Relaxed structures from a DFT study of these cases:
- a single Ru adatom on bare TaC(100)
- a 2-atom Ru cluster on bare TaC(100)
- a 3-atom Ru cluster on bare TaC(100)
- a 4-atom Ru cluster on bare TaC(100)
- a 5-atom Ru cluster on bare TaC(100)
- a 6-atom Ru cluster on bare TaC(100)

They can include metastable forms and reference structures, such as a clean host or a free molecule. Learned potentials proposed many of the starting structures, and made any amorphous part.

A slab (C52Ru4Ta52, net moment 4.4 μB), relaxed in r2SCAN+rVV10 with the first 52 atoms held:
108
Lattice="11.3545 0 0 0 11.3545 0 0 0 25.2" pbc="T T F"
C 0 0 2
Ta 2.184 0.437 2
C 4.367 0.873 2
Ta 6.551 1.31 2
C 8.734 1.747 2
Ta 10.918 2.184 2
C 1.747 2.62 2
Ta 3.93 3.057 2
C 6.114 3.494 2
Ta 8.298 3.93 2
C 10.481 4.367 2
Ta 1.31 4.804 2
C 3.494 5.24 2
Ta 5.677 5.677 2
C 7.861 6.114 2
Ta 10.044 6.551 2
C 0.873 6.987 2
Ta 3.057 7.424 2
C 5.24 7.861 2
Ta 7.424 8.298 2
C 9.608 8.734 2
Ta 0.437 9.171 2
C 2.62 9.608 2
Ta 4.804 10.044 2
C 6.987 10.481 2
Ta 9.171 10.918 2
Ta 0 0 4.227
C 2.184 0.437 4.227
Ta 4.367 0.873 4.227
C 6.551 1.31 4.227
Ta 8.734 1.747 4.227
C 10.918 2.184 4.227
Ta 1.747 2.62 4.227
C 3.93 3.057 4.227
Ta 6.114 3.494 4.227
C 8.298 3.93 4.227
Ta 10.481 4.367 4.227
C 1.31 4.804 4.227
Ta 3.494 5.24 4.227
C 5.677 5.677 4.227
Ta 7.861 6.114 4.227
C 10.044 6.551 4.227
Ta 0.873 6.987 4.227
C 3.057 7.424 4.227
Ta 5.24 7.861 4.227
C 7.424 8.298 4.227
Ta 9.608 8.734 4.227
C 0.437 9.171 4.227
Ta 2.62 9.608 4.227
C 4.804 10.044 4.227
Ta 6.987 10.481 4.227
C 9.171 10.918 4.227
Ta 2.189 0.449 6.404
Ta 10.914 2.192 6.404
C 6.114 3.494 6.423
Ta 1.314 4.796 6.403
Ta 10.039 6.538 6.404
Ta 3.069 7.419 6.404
Ta 7.416 8.294 6.403
Ta 0.437 9.171 6.384
Ta 4.812 10.048 6.404
Ta 9.159 10.923 6.403
C 4.361 0.868 6.484
Ta 6.55 1.301 6.466
C 8.74 1.74 6.484
C 1.741 2.62 6.487
Ta 3.922 3.058 6.466
Ta 8.306 3.929 6.467
C 10.487 4.367 6.487
C 3.488 5.247 6.484
Ta 5.679 5.686 6.467
C 7.867 6.12 6.484
C 0.876 6.989 6.47
C 5.241 7.866 6.487
C 9.609 8.732 6.47
C 2.619 9.61 6.47
C 6.987 10.475 6.487
C 11.352 11.353 6.47
Ta 0.853 7 8.543
Ta 9.621 8.755 8.543
Ta 2.607 9.587 8.543
Ta 0.02 11.341 8.543
Ta 4.308 0.786 8.608
C 6.552 1.292 8.634
Ta 8.822 1.687 8.608
Ta 1.712 2.61 8.585
C 3.913 3.056 8.635
Ta 6.113 3.494 8.55
C 8.315 3.932 8.634
Ta 10.516 4.377 8.585
Ta 3.406 5.3 8.608
C 5.676 5.695 8.634
Ta 7.92 6.202 8.608
Ta 5.23 7.896 8.585
Ta 6.997 10.446 8.585
C 2.176 0.429 8.735
C 10.922 2.175 8.749
C 1.306 4.812 8.749
C 10.052 6.559 8.735
C 3.049 7.432 8.735
C 7.432 8.302 8.749
C 0.437 9.171 8.709
C 4.796 10.04 8.749
C 9.179 10.91 8.735
Ru 6.465 1.76 10.53
Ru 4.381 3.144 10.53
Ru 7.849 3.844 10.529
Ru 5.765 5.228 10.529

A slab (C52Ru4Ta52, net moment 3.4 μB), relaxed in r2SCAN+rVV10 with the first 52 atoms held:
108
Lattice="11.3545 0 0 0 11.3545 0 0 0 25.2" pbc="T T F"
C 0 0 2
Ta 2.184 0.437 2
C 4.367 0.873 2
Ta 6.551 1.31 2
C 8.734 1.747 2
Ta 10.918 2.184 2
C 1.747 2.62 2
Ta 3.93 3.057 2
C 6.114 3.494 2
Ta 8.298 3.93 2
C 10.481 4.367 2
Ta 1.31 4.804 2
C 3.494 5.24 2
Ta 5.677 5.677 2
C 7.861 6.114 2
Ta 10.044 6.551 2
C 0.873 6.987 2
Ta 3.057 7.424 2
C 5.24 7.861 2
Ta 7.424 8.298 2
C 9.608 8.734 2
Ta 0.437 9.171 2
C 2.62 9.608 2
Ta 4.804 10.044 2
C 6.987 10.481 2
Ta 9.171 10.918 2
Ta 0 0 4.227
C 2.184 0.437 4.227
Ta 4.367 0.873 4.227
C 6.551 1.31 4.227
Ta 8.734 1.747 4.227
C 10.918 2.184 4.227
Ta 1.747 2.62 4.227
C 3.93 3.057 4.227
Ta 6.114 3.494 4.227
C 8.298 3.93 4.227
Ta 10.481 4.367 4.227
C 1.31 4.804 4.227
Ta 3.494 5.24 4.227
C 5.677 5.677 4.227
Ta 7.861 6.114 4.227
C 10.044 6.551 4.227
Ta 0.873 6.987 4.227
C 3.057 7.424 4.227
Ta 5.24 7.861 4.227
C 7.424 8.298 4.227
Ta 9.608 8.734 4.227
C 0.437 9.171 4.227
Ta 2.62 9.608 4.227
C 4.804 10.044 4.227
Ta 6.987 10.481 4.227
C 9.171 10.918 4.227
Ta 2.195 0.452 6.395
Ta 10.906 2.195 6.392
Ta 1.319 4.795 6.401
Ta 5.679 5.667 6.395
Ta 10.045 6.534 6.405
Ta 3.054 7.421 6.384
Ta 7.429 8.298 6.376
Ta 0.433 9.16 6.385
Ta 4.814 10.064 6.394
Ta 9.15 10.925 6.396
C 4.363 0.868 6.502
Ta 6.545 1.333 6.539
C 8.739 1.739 6.5
C 1.743 2.619 6.493
Ta 3.944 3.046 6.509
C 6.113 3.504 6.477
Ta 8.292 3.913 6.506
C 10.488 4.367 6.495
C 3.495 5.248 6.494
C 7.862 6.118 6.493
C 0.872 6.982 6.476
C 5.241 7.862 6.48
C 9.608 8.729 6.479
C 2.62 9.611 6.474
C 6.986 10.48 6.497
C 11.351 11.351 6.475
Ta 0.867 6.987 8.547
Ta 5.232 7.863 8.543
Ta 9.624 8.732 8.544
Ta 2.613 9.589 8.537
Ta 0.015 11.335 8.539
C 6.555 1.281 8.603
Ta 1.713 2.614 8.595
C 3.909 3.073 8.603
C 8.314 3.949 8.601
Ta 10.511 4.385 8.6
Ta 3.47 5.286 8.601
Ta 7.866 6.168 8.6
Ta 6.996 10.428 8.602
C 2.172 0.415 8.71
Ta 4.321 0.807 8.682
Ta 8.801 1.696 8.68
C 10.932 2.163 8.725
Ta 6.098 3.592 8.691
C 1.308 4.806 8.737
C 5.673 5.715 8.676
C 10.057 6.554 8.725
C 3.059 7.428 8.726
C 7.425 8.294 8.739
C 0.434 9.165 8.713
C 4.792 10.04 8.724
C 9.18 10.906 8.724
Ru 6.498 1.588 10.497
Ru 4.218 2.933 10.502
Ru 8.09 3.699 10.502
Ru 6.087 3.662 11.852

A slab (C52Ru4Ta52, net moment 1.2 μB), relaxed in RPBE with the first 52 atoms held:
108
Lattice="11.3545 0 0 0 11.3545 0 0 0 25.2" pbc="T T F"
C 0 0 2
Ta 2.184 0.437 2
C 4.367 0.873 2
Ta 6.551 1.31 2
C 8.734 1.747 2
Ta 10.918 2.184 2
C 1.747 2.62 2
Ta 3.93 3.057 2
C 6.114 3.494 2
Ta 8.298 3.93 2
C 10.481 4.367 2
Ta 1.31 4.804 2
C 3.494 5.24 2
Ta 5.677 5.677 2
C 7.861 6.114 2
Ta 10.044 6.551 2
C 0.873 6.987 2
Ta 3.057 7.424 2
C 5.24 7.861 2
Ta 7.424 8.298 2
C 9.608 8.734 2
Ta 0.437 9.171 2
C 2.62 9.608 2
Ta 4.804 10.044 2
C 6.987 10.481 2
Ta 9.171 10.918 2
Ta 0 0 4.227
C 2.184 0.437 4.227
Ta 4.367 0.873 4.227
C 6.551 1.31 4.227
Ta 8.734 1.747 4.227
C 10.918 2.184 4.227
Ta 1.747 2.62 4.227
C 3.93 3.057 4.227
Ta 6.114 3.494 4.227
C 8.298 3.93 4.227
Ta 10.481 4.367 4.227
C 1.31 4.804 4.227
Ta 3.494 5.24 4.227
C 5.677 5.677 4.227
Ta 7.861 6.114 4.227
C 10.044 6.551 4.227
Ta 0.873 6.987 4.227
C 3.057 7.424 4.227
Ta 5.24 7.861 4.227
C 7.424 8.298 4.227
Ta 9.608 8.734 4.227
C 0.437 9.171 4.227
Ta 2.62 9.608 4.227
C 4.804 10.044 4.227
Ta 6.987 10.481 4.227
C 9.171 10.918 4.227
Ta 2.187 0.448 6.437
Ta 10.914 2.192 6.437
Ta 1.314 4.796 6.436
Ta 10.041 6.539 6.437
Ta 3.069 7.421 6.437
Ta 7.416 8.294 6.436
Ta 0.437 9.171 6.416
Ta 4.812 10.048 6.437
Ta 9.159 10.921 6.436
C 4.361 0.868 6.515
Ta 6.55 1.301 6.5
C 8.74 1.741 6.515
C 1.741 2.62 6.515
Ta 3.921 3.058 6.5
C 6.114 3.494 6.461
Ta 8.307 3.93 6.501
C 10.487 4.367 6.515
C 3.488 5.247 6.515
Ta 5.678 5.687 6.5
C 7.867 6.12 6.515
C 0.876 6.989 6.496
C 5.24 7.867 6.515
C 9.609 8.732 6.496
C 2.619 9.61 6.496
C 6.987 10.475 6.515
C 11.352 11.353 6.496
Ta 1.712 2.612 8.645
Ta 6.114 3.494 8.622
Ta 10.516 4.375 8.646
Ta 0.857 7 8.597
Ta 5.232 7.896 8.646
Ta 9.621 8.751 8.597
Ta 2.607 9.591 8.597
Ta 6.996 10.446 8.645
Ta 0.017 11.341 8.597
Ta 4.308 0.788 8.663
C 6.552 1.294 8.697
Ta 8.82 1.687 8.663
C 3.914 3.055 8.697
C 8.313 3.932 8.697
Ta 3.408 5.3 8.663
C 5.676 5.693 8.697
Ta 7.92 6.199 8.663
C 2.175 0.428 8.798
C 10.922 2.173 8.816
C 1.306 4.814 8.816
C 10.053 6.56 8.798
C 3.048 7.432 8.798
C 7.434 8.302 8.816
C 0.437 9.171 8.785
C 4.793 10.04 8.816
C 9.18 10.909 8.798
Ru 6.468 1.745 10.608
Ru 4.366 3.14 10.608
Ru 7.863 3.847 10.608
Ru 5.761 5.242 10.608

A slab (C52Ru4Ta52), relaxed in PBEsol with the first 52 atoms held:
108
Lattice="11.3545 0 0 0 11.3545 0 0 0 25.2" pbc="T T F"
C 0 0 2
Ta 2.184 0.437 2
C 4.367 0.873 2
Ta 6.551 1.31 2
C 8.734 1.747 2
Ta 10.918 2.184 2
C 1.747 2.62 2
Ta 3.93 3.057 2
C 6.114 3.494 2
Ta 8.298 3.93 2
C 10.481 4.367 2
Ta 1.31 4.804 2
C 3.494 5.24 2
Ta 5.677 5.677 2
C 7.861 6.114 2
Ta 10.044 6.551 2
C 0.873 6.987 2
Ta 3.057 7.424 2
C 5.24 7.861 2
Ta 7.424 8.298 2
C 9.608 8.734 2
Ta 0.437 9.171 2
C 2.62 9.608 2
Ta 4.804 10.044 2
C 6.987 10.481 2
Ta 9.171 10.918 2
Ta 0 0 4.227
C 2.184 0.437 4.227
Ta 4.367 0.873 4.227
C 6.551 1.31 4.227
Ta 8.734 1.747 4.227
C 10.918 2.184 4.227
Ta 1.747 2.62 4.227
C 3.93 3.057 4.227
Ta 6.114 3.494 4.227
C 8.298 3.93 4.227
Ta 10.481 4.367 4.227
C 1.31 4.804 4.227
Ta 3.494 5.24 4.227
C 5.677 5.677 4.227
Ta 7.861 6.114 4.227
C 10.044 6.551 4.227
Ta 0.873 6.987 4.227
C 3.057 7.424 4.227
Ta 5.24 7.861 4.227
C 7.424 8.298 4.227
Ta 9.608 8.734 4.227
C 0.437 9.171 4.227
Ta 2.62 9.608 4.227
C 4.804 10.044 4.227
Ta 6.987 10.481 4.227
C 9.171 10.918 4.227
Ta 2.185 0.449 6.395
Ta 10.915 2.193 6.395
C 6.114 3.494 6.405
Ta 1.313 4.794 6.394
Ta 10.042 6.538 6.395
Ta 3.069 7.422 6.395
Ta 7.414 8.294 6.394
Ta 0.437 9.171 6.376
Ta 4.814 10.047 6.395
Ta 9.158 10.92 6.395
C 11.351 -0.001 6.454
C 4.36 0.867 6.47
Ta 6.551 1.298 6.451
C 8.741 1.739 6.47
C 1.74 2.62 6.471
Ta 3.918 3.057 6.451
Ta 8.309 3.93 6.451
C 10.488 4.367 6.471
C 3.487 5.248 6.47
Ta 5.677 5.689 6.451
C 7.868 6.121 6.47
C 0.877 6.988 6.455
C 5.24 7.868 6.471
C 9.608 8.73 6.455
C 2.619 9.611 6.455
C 6.988 10.474 6.471
Ta 6.114 3.494 8.52
Ta 0.857 7 8.52
Ta 9.62 8.75 8.52
Ta 2.608 9.591 8.52
Ta 0.016 11.342 8.52
Ta 4.308 0.789 8.582
C 6.553 1.291 8.616
Ta 8.818 1.688 8.582
Ta 1.711 2.612 8.565
C 3.912 3.054 8.616
C 8.316 3.933 8.616
Ta 10.517 4.376 8.566
Ta 3.409 5.299 8.582
C 5.675 5.696 8.616
Ta 7.919 6.198 8.582
Ta 5.232 7.897 8.566
Ta 6.996 10.445 8.565
C 2.176 0.428 8.705
C 10.922 2.173 8.722
C 1.306 4.814 8.722
C 10.052 6.56 8.705
C 3.048 7.432 8.705
C 7.435 8.301 8.722
C 0.437 9.171 8.691
C 4.793 10.04 8.722
C 9.18 10.91 8.705
Ru 6.461 1.781 10.484
Ru 4.401 3.148 10.484
Ru 7.829 3.84 10.484
Ru 5.769 5.208 10.484

A slab (C52Ru4Ta52, net moment 2.6 μB), relaxed in RPBE with the first 52 atoms held:
108
Lattice="11.3545 0 0 0 11.3545 0 0 0 25.2" pbc="T T F"
C 0 0 2
Ta 2.184 0.437 2
C 4.367 0.873 2
Ta 6.551 1.31 2
C 8.734 1.747 2
Ta 10.918 2.184 2
C 1.747 2.62 2
Ta 3.93 3.057 2
C 6.114 3.494 2
Ta 8.298 3.93 2
C 10.481 4.367 2
Ta 1.31 4.804 2
C 3.494 5.24 2
Ta 5.677 5.677 2
C 7.861 6.114 2
Ta 10.044 6.551 2
C 0.873 6.987 2
Ta 3.057 7.424 2
C 5.24 7.861 2
Ta 7.424 8.298 2
C 9.608 8.734 2
Ta 0.437 9.171 2
C 2.62 9.608 2
Ta 4.804 10.044 2
C 6.987 10.481 2
Ta 9.171 10.918 2
Ta 0 0 4.227
C 2.184 0.437 4.227
Ta 4.367 0.873 4.227
C 6.551 1.31 4.227
Ta 8.734 1.747 4.227
C 10.918 2.184 4.227
Ta 1.747 2.62 4.227
C 3.93 3.057 4.227
Ta 6.114 3.494 4.227
C 8.298 3.93 4.227
Ta 10.481 4.367 4.227
C 1.31 4.804 4.227
Ta 3.494 5.24 4.227
C 5.677 5.677 4.227
Ta 7.861 6.114 4.227
C 10.044 6.551 4.227
Ta 0.873 6.987 4.227
C 3.057 7.424 4.227
Ta 5.24 7.861 4.227
C 7.424 8.298 4.227
Ta 9.608 8.734 4.227
C 0.437 9.171 4.227
Ta 2.62 9.608 4.227
C 4.804 10.044 4.227
Ta 6.987 10.481 4.227
C 9.171 10.918 4.227
Ta 2.194 0.451 6.428
Ta 10.907 2.193 6.425
Ta 1.319 4.796 6.436
Ta 5.68 5.667 6.426
Ta 10.044 6.535 6.441
Ta 3.054 7.421 6.417
Ta 7.427 8.297 6.409
Ta 0.433 9.161 6.417
Ta 4.812 10.062 6.427
Ta 9.153 10.924 6.428
C 4.364 0.869 6.531
C 8.738 1.739 6.53
C 1.743 2.619 6.521
Ta 3.942 3.047 6.54
C 6.114 3.503 6.51
Ta 8.293 3.914 6.538
C 10.488 4.367 6.523
C 3.496 5.247 6.52
C 7.861 6.118 6.519
C 0.872 6.983 6.5
C 5.241 7.862 6.503
C 9.608 8.729 6.503
C 2.619 9.61 6.497
C 6.986 10.479 6.523
C 11.353 11.351 6.5
Ta 6.545 1.331 6.569
Ta 0.868 6.986 8.602
Ta 5.232 7.866 8.595
Ta 9.622 8.73 8.598
Ta 2.612 9.589 8.59
Ta 0.014 11.335 8.593
Ta 4.322 0.803 8.738
C 6.554 1.287 8.668
Ta 8.8 1.692 8.735
Ta 1.717 2.615 8.653
C 3.912 3.07 8.672
Ta 6.098 3.59 8.746
C 8.314 3.945 8.671
Ta 10.51 4.382 8.658
Ta 3.473 5.29 8.651
C 5.672 5.715 8.748
Ta 7.864 6.169 8.651
Ta 6.995 10.428 8.657
C 2.171 0.414 8.779
C 10.933 2.162 8.794
C 1.308 4.808 8.806
C 10.057 6.555 8.794
C 3.058 7.43 8.796
C 7.426 8.294 8.81
C 0.434 9.165 8.783
C 4.792 10.036 8.791
C 9.181 10.903 8.79
Ru 6.5 1.575 10.588
Ru 4.209 2.927 10.593
Ru 8.098 3.702 10.593
Ru 6.096 3.606 11.994

A slab (C52Ru4Ta52, net moment 1.9 μB), relaxed in PBEsol with the first 52 atoms held:
108
Lattice="11.3545 0 0 0 11.3545 0 0 0 25.2" pbc="T T F"
C 0 0 2
Ta 2.184 0.437 2
C 4.367 0.873 2
Ta 6.551 1.31 2
C 8.734 1.747 2
Ta 10.918 2.184 2
C 1.747 2.62 2
Ta 3.93 3.057 2
C 6.114 3.494 2
Ta 8.298 3.93 2
C 10.481 4.367 2
Ta 1.31 4.804 2
C 3.494 5.24 2
Ta 5.677 5.677 2
C 7.861 6.114 2
Ta 10.044 6.551 2
C 0.873 6.987 2
Ta 3.057 7.424 2
C 5.24 7.861 2
Ta 7.424 8.298 2
C 9.608 8.734 2
Ta 0.437 9.171 2
C 2.62 9.608 2
Ta 4.804 10.044 2
C 6.987 10.481 2
Ta 9.171 10.918 2
Ta 0 0 4.227
C 2.184 0.437 4.227
Ta 4.367 0.873 4.227
C 6.551 1.31 4.227
Ta 8.734 1.747 4.227
C 10.918 2.184 4.227
Ta 1.747 2.62 4.227
C 3.93 3.057 4.227
Ta 6.114 3.494 4.227
C 8.298 3.93 4.227
Ta 10.481 4.367 4.227
C 1.31 4.804 4.227
Ta 3.494 5.24 4.227
C 5.677 5.677 4.227
Ta 7.861 6.114 4.227
C 10.044 6.551 4.227
Ta 0.873 6.987 4.227
C 3.057 7.424 4.227
Ta 5.24 7.861 4.227
C 7.424 8.298 4.227
Ta 9.608 8.734 4.227
C 0.437 9.171 4.227
Ta 2.62 9.608 4.227
C 4.804 10.044 4.227
Ta 6.987 10.481 4.227
C 9.171 10.918 4.227
Ta 2.195 0.453 6.391
Ta 10.906 2.193 6.39
Ta 1.318 4.794 6.395
Ta 5.68 5.668 6.386
Ta 10.045 6.533 6.399
Ta 3.055 7.42 6.381
Ta 7.427 8.297 6.378
Ta 0.432 9.162 6.378
Ta 4.812 10.06 6.387
Ta 9.153 10.922 6.388
C 4.364 0.868 6.48
Ta 6.545 1.331 6.51
C 8.737 1.738 6.479
C 1.742 2.619 6.474
Ta 3.942 3.047 6.478
C 6.114 3.505 6.46
Ta 8.295 3.914 6.476
C 10.49 4.367 6.474
C 3.496 5.247 6.472
C 7.861 6.117 6.47
C 0.872 6.983 6.457
C 5.24 7.862 6.458
C 9.608 8.728 6.458
C 2.619 9.61 6.453
C 6.987 10.478 6.474
C 11.353 11.352 6.454
Ta 0.865 6.986 8.524
Ta 5.231 7.866 8.519
Ta 9.623 8.732 8.52
Ta 2.611 9.589 8.514
Ta 0.016 11.337 8.515
Ta 4.323 0.796 8.644
C 6.555 1.282 8.595
Ta 8.801 1.685 8.642
Ta 1.717 2.617 8.572
C 3.908 3.078 8.584
C 8.313 3.955 8.584
Ta 10.508 4.383 8.576
Ta 3.473 5.293 8.563
Ta 7.862 6.173 8.563
Ta 6.997 10.425 8.57
C 2.173 0.414 8.69
C 10.932 2.162 8.702
Ta 6.097 3.595 8.657
C 1.305 4.809 8.71
C 5.672 5.715 8.671
C 10.056 6.555 8.699
C 3.057 7.43 8.703
C 7.426 8.295 8.716
C 0.434 9.165 8.69
C 4.793 10.035 8.698
C 9.181 10.902 8.698
Ru 6.494 1.621 10.478
Ru 4.214 2.873 10.454
Ru 8.118 3.649 10.455
Ru 6.082 3.683 11.721

A slab (C52Ru5Ta52), relaxed in r2SCAN+rVV10 with the first 52 atoms held:
109
Lattice="11.3545 0 0 0 11.3545 0 0 0 25.2" pbc="T T F"
C 0 0 2
Ta 2.184 0.437 2
C 4.367 0.873 2
Ta 6.551 1.31 2
C 8.734 1.747 2
Ta 10.918 2.184 2
C 1.747 2.62 2
Ta 3.93 3.057 2
C 6.114 3.494 2
Ta 8.298 3.93 2
C 10.481 4.367 2
Ta 1.31 4.804 2
C 3.494 5.24 2
Ta 5.677 5.677 2
C 7.861 6.114 2
Ta 10.044 6.551 2
C 0.873 6.987 2
Ta 3.057 7.424 2
C 5.24 7.861 2
Ta 7.424 8.298 2
C 9.608 8.734 2
Ta 0.437 9.171 2
C 2.62 9.608 2
Ta 4.804 10.044 2
C 6.987 10.481 2
Ta 9.171 10.918 2
Ta 0 0 4.227
C 2.184 0.437 4.227
Ta 4.367 0.873 4.227
C 6.551 1.31 4.227
Ta 8.734 1.747 4.227
C 10.918 2.184 4.227
Ta 1.747 2.62 4.227
C 3.93 3.057 4.227
Ta 6.114 3.494 4.227
C 8.298 3.93 4.227
Ta 10.481 4.367 4.227
C 1.31 4.804 4.227
Ta 3.494 5.24 4.227
C 5.677 5.677 4.227
Ta 7.861 6.114 4.227
C 10.044 6.551 4.227
Ta 0.873 6.987 4.227
C 3.057 7.424 4.227
Ta 5.24 7.861 4.227
C 7.424 8.298 4.227
Ta 9.608 8.734 4.227
C 0.437 9.171 4.227
Ta 2.62 9.608 4.227
C 4.804 10.044 4.227
Ta 6.987 10.481 4.227
C 9.171 10.918 4.227
Ta 2.195 0.433 6.382
Ta 10.905 2.19 6.382
Ta 3.94 3.062 6.392
Ta 1.304 4.818 6.401
C 7.861 6.118 6.425
Ta 3.062 7.42 6.396
Ta 0.432 9.151 6.399
Ta 4.822 10.049 6.409
Ta 9.15 10.923 6.4
C 4.364 0.875 6.477
Ta 6.562 1.319 6.511
C 8.742 1.738 6.491
C 1.748 2.618 6.474
C 6.103 3.491 6.485
Ta 8.291 3.908 6.47
C 10.487 4.363 6.479
C 3.484 5.241 6.484
Ta 5.67 5.68 6.454
Ta 10.049 6.547 6.471
C 0.88 6.987 6.484
C 5.235 7.87 6.488
Ta 7.422 8.313 6.477
C 9.612 8.742 6.49
C 2.624 9.607 6.468
C 6.986 10.488 6.5
C 0.003 11.349 6.469
Ta 0.033 0.009 8.535
Ta 1.759 2.615 8.54
Ta 2.604 9.607 8.541
Ta 4.306 0.843 8.56
C 8.32 3.954 8.586
Ta 10.572 4.323 8.598
Ta 3.45 5.236 8.583
C 5.648 5.673 8.624
Ta 7.859 6.127 8.563
C 10.063 6.55 8.646
Ta 0.909 6.995 8.581
Ta 5.153 7.908 8.608
C 7.425 8.325 8.638
Ta 9.676 8.814 8.608
Ta 6.971 10.484 8.628
C 2.175 0.436 8.723
C 6.513 1.288 8.693
Ta 8.796 1.7 8.678
C 10.928 2.174 8.72
C 3.907 3.05 8.71
Ta 6.013 3.458 8.668
C 3.05 7.434 8.74
C 0.444 9.178 8.734
C 4.79 10.045 8.742
C 9.196 10.914 8.716
C 1.313 4.795 8.75
Ru 7.031 1.89 10.49
Ru 8.102 4.26 10.491
Ru 6.116 5.731 10.529
Ru 9.583 6.399 10.539
Ru 7.531 7.818 10.514

A slab (C52Ru5Ta52, net moment 2.5 μB), relaxed in r2SCAN+rVV10 with the first 52 atoms held:
109
Lattice="11.3545 0 0 0 11.3545 0 0 0 25.2" pbc="T T F"
C 0 0 2
Ta 2.184 0.437 2
C 4.367 0.873 2
Ta 6.551 1.31 2
C 8.734 1.747 2
Ta 10.918 2.184 2
C 1.747 2.62 2
Ta 3.93 3.057 2
C 6.114 3.494 2
Ta 8.298 3.93 2
C 10.481 4.367 2
Ta 1.31 4.804 2
C 3.494 5.24 2
Ta 5.677 5.677 2
C 7.861 6.114 2
Ta 10.044 6.551 2
C 0.873 6.987 2
Ta 3.057 7.424 2
C 5.24 7.861 2
Ta 7.424 8.298 2
C 9.608 8.734 2
Ta 0.437 9.171 2
C 2.62 9.608 2
Ta 4.804 10.044 2
C 6.987 10.481 2
Ta 9.171 10.918 2
Ta 0 0 4.227
C 2.184 0.437 4.227
Ta 4.367 0.873 4.227
C 6.551 1.31 4.227
Ta 8.734 1.747 4.227
C 10.918 2.184 4.227
Ta 1.747 2.62 4.227
C 3.93 3.057 4.227
Ta 6.114 3.494 4.227
C 8.298 3.93 4.227
Ta 10.481 4.367 4.227
C 1.31 4.804 4.227
Ta 3.494 5.24 4.227
C 5.677 5.677 4.227
Ta 7.861 6.114 4.227
C 10.044 6.551 4.227
Ta 0.873 6.987 4.227
C 3.057 7.424 4.227
Ta 5.24 7.861 4.227
C 7.424 8.298 4.227
Ta 9.608 8.734 4.227
C 0.437 9.171 4.227
Ta 2.62 9.608 4.227
C 4.804 10.044 4.227
Ta 6.987 10.481 4.227
C 9.171 10.918 4.227
Ta 2.184 0.436 6.377
Ta 6.561 1.321 6.388
Ta 10.899 2.191 6.394
Ta 3.938 3.075 6.394
Ta 1.299 4.814 6.388
C 7.861 6.114 6.443
Ta 3.068 7.413 6.388
Ta 0.429 9.152 6.394
Ta 4.822 10.037 6.395
Ta 9.16 10.907 6.388
C 4.367 0.878 6.477
C 8.733 1.742 6.501
C 1.742 2.62 6.477
C 6.107 3.488 6.502
Ta 8.293 3.937 6.504
C 10.487 4.36 6.503
C 3.489 5.241 6.501
Ta 5.684 5.682 6.504
Ta 10.037 6.546 6.504
C 0.878 6.987 6.501
C 5.234 7.868 6.503
Ta 7.428 8.29 6.504
C 9.615 8.74 6.503
C 2.625 9.607 6.477
C 6.988 10.486 6.501
C 0 11.35 6.477
Ta 0.009 0.011 8.54
Ta 4.358 0.862 8.54
Ta 1.758 2.611 8.54
Ta 2.609 9.617 8.54
Ta 8.743 1.722 8.608
C 8.3 3.907 8.591
Ta 3.469 5.231 8.608
C 5.654 5.675 8.591
Ta 7.861 6.114 8.628
C 10.068 6.553 8.591
Ta 0.898 6.996 8.608
C 7.421 8.321 8.591
Ta 6.979 10.506 8.608
C 2.183 0.437 8.707
C 6.538 1.304 8.734
C 10.93 2.176 8.718
C 3.922 3.045 8.718
Ta 6.074 3.436 8.671
Ta 10.539 4.327 8.671
C 1.317 4.791 8.734
C 3.051 7.437 8.734
Ta 5.182 7.901 8.671
Ta 9.648 8.792 8.671
C 0.445 9.182 8.718
C 4.792 10.052 8.718
C 9.184 10.924 8.734
Ru 8.236 4.246 10.516
Ru 5.993 5.738 10.516
Ru 9.729 6.488 10.516
Ru 7.486 7.981 10.516
Ru 7.861 6.114 12.092
